Relaxed surfaces of Na2P2SnGe (Pmn21)

Miller indices refer to the conventional cell with roughly a = 3.8 Å, b = 6.6 Å, c = 11.4 Å. A slab's termination, or an adsorbate's site, needn't be the most stable one. Unless it was free, the lattice is the bulk crystal's, which may come from another functional.

A (001) slab (2 Ge, 4 Na, 4 P and 2 Sn atoms), relaxed in r2SCAN+rVV10 with the first 4 atoms held:
12
Lattice="3.7595 0 0 0 6.5235 0 0 0 26.2027" pbc="T T F"
Na 0 2.679 13.101
Na 1.88 6.023 13.102
P 0 0.473 15.08
P 1.88 3.889 15.128
Na 0 0.544 7.745
P 0 2.629 9.533
P 1.88 6.083 9.494
Ge 1.88 1.633 10.718
Sn 0 4.881 10.733
Ge 0 4.94 16.22
Sn 1.88 1.59 16.458
Na 1.88 4.135 18.284

A (110) slab (8 Ge, 16 Na, 16 P and 8 Sn atoms), relaxed in r2SCAN+rVV10:
48
Lattice="7.5293 0 0 0 11.3831 0 0 0 27.8501" pbc="T T F"
Sn 0.502 8.968 7.666
Ge 4.288 8.907 7.915
P 6.084 7.406 8.222
Na 6.086 0.289 8.389
P 2.449 7.532 8.522
Na 2.391 0.235 8.638
Na 4.305 5.289 9.316
P 4.322 2.206 9.454
Na 0.425 5.412 9.502
P 0.385 2.07 9.595
Sn 6.089 8.887 10.466
Ge 6.111 3.063 10.742
Sn 2.359 3.165 10.741
Ge 2.388 8.801 10.65
Na 4.242 0.12 11.597
P 4.198 7.509 11.578
P 0.52 7.624 11.664
Na 0.494 0.043 11.768
Na 6.095 5.537 12.767
Na 2.393 5.557 12.83
P 6.044 1.959 12.944
P 2.456 1.934 13.032
Ge 0.473 8.808 13.776
Sn 4.262 8.884 13.758
Ge 4.261 3.116 14.074
Sn 0.472 3.192 14.092
P 2.278 7.625 14.818
P 6.22 7.65 14.906
Na 2.341 11.248 15.02
Na 6.168 11.229 15.083
Na 4.24 5.734 16.082
P 4.214 1.932 16.187
P 0.537 1.817 16.272
Na 0.492 5.812 16.253
Ge 6.152 8.754 17.108
Sn 2.375 8.857 17.109
Ge 2.346 3.109 17.2
Sn 6.174 3.195 17.384
P 4.349 7.762 18.255
Na 4.31 11.104 18.348
P 0.412 7.898 18.396
Na 0.429 10.98 18.534
Na 2.343 5.927 19.212
P 2.285 1.84 19.328
Na 6.177 5.98 19.461
P 6.179 1.714 19.628
Ge 0.446 3.216 19.935
Sn 4.232 3.276 20.184

A (001) slab (2 Ge, 4 Na, 4 P and 2 Sn atoms), relaxed in r2SCAN+rVV10 with the first 6 atoms held:
12
Lattice="3.7595 0 0 0 6.5235 0 0 0 23.7972" pbc="T T F"
P 0 2.635 9.437
P 1.88 6.051 9.389
Ge 1.88 1.607 10.607
Sn 0 4.894 10.696
Na 0 2.679 13.102
Na 1.88 6.023 13.102
Na 0 0.53 7.437
Na 1.88 3.803 7.556
P 0 0.537 14.935
P 1.88 3.81 14.961
Ge 0 4.926 15.946
Sn 1.88 1.591 16.423

A (010) slab (4 Ge, 8 Na, 8 P and 4 Sn atoms), relaxed in r2SCAN+rVV10 with the first 10 atoms held:
24
Lattice="3.7595 0 0 0 11.3831 0 0 0 27.8903" pbc="T T F"
Na 0 5.748 11.719
P 0 9.413 11.675
Na 1.88 0.057 12.884
P 1.88 3.722 12.929
Sn 0 8.154 13.934
Ge 0 2.551 13.957
Na 1.88 5.748 15.063
P 1.88 9.461 15.091
P 0 3.77 16.036
Na 0 0.056 16.064
Sn 0 8.043 7.842
Na 1.88 5.356 8.418
P 1.88 9.575 8.568
P 0 3.594 9.388
Na 0 0.253 9.451
Sn 1.88 2.511 10.645
Ge 1.88 8.232 10.654
Sn 1.88 2.474 17.23
Ge 1.88 8.297 17.203
Na 0 6.064 18.404
P 0 9.186 18.355
Na 1.88 11.154 19.288
P 1.88 3.913 19.46
Ge 0 2.498 19.932

A (012) slab (6 Ge, 12 Na, 12 P and 6 Sn atoms), relaxed in r2SCAN+rVV10 with the first 14 atoms held:
36
Lattice="3.7595 0 0 0 17.3147 0 0 0 27.2733" pbc="T T F"
Sn 1.88 0.279 11.286
Na 1.88 5.75 11.699
P 1.88 2.809 11.822
Na 0 15.161 12.356
P 1.88 13.127 13.207
Ge 0 2.814 13.38
Sn 0 11.396 13.431
P 0 5.182 13.829
Na 0 8.145 13.788
Na 1.88 0.366 14.555
P 0 15.437 15.287
Ge 1.88 13.893 15.493
Sn 1.88 5.195 15.575
Na 1.88 10.665 15.987
Na 1.88 16.8 7.511
P 1.88 14.125 8.004
Na 0 11.32 8.092
P 1.88 8.666 8.614
Sn 0 7.009 9.057
Ge 0 14.788 9.404
P 0 0.103 9.506
Na 0 3.083 9.662
Na 1.88 12.721 10.514
Ge 1.88 8.958 11.028
P 0 10.545 10.989
P 1.88 7.75 15.985
Na 0 2.748 16.603
P 1.88 0.672 17.447
Ge 0 7.849 17.582
Sn 0 16.257 17.815
Na 0 13.091 17.851
P 0 10.205 18.213
Na 1.88 5.682 19.044
Ge 1.88 2.073 19.368
P 0 3.437 19.383
Sn 1.88 9.249 19.72
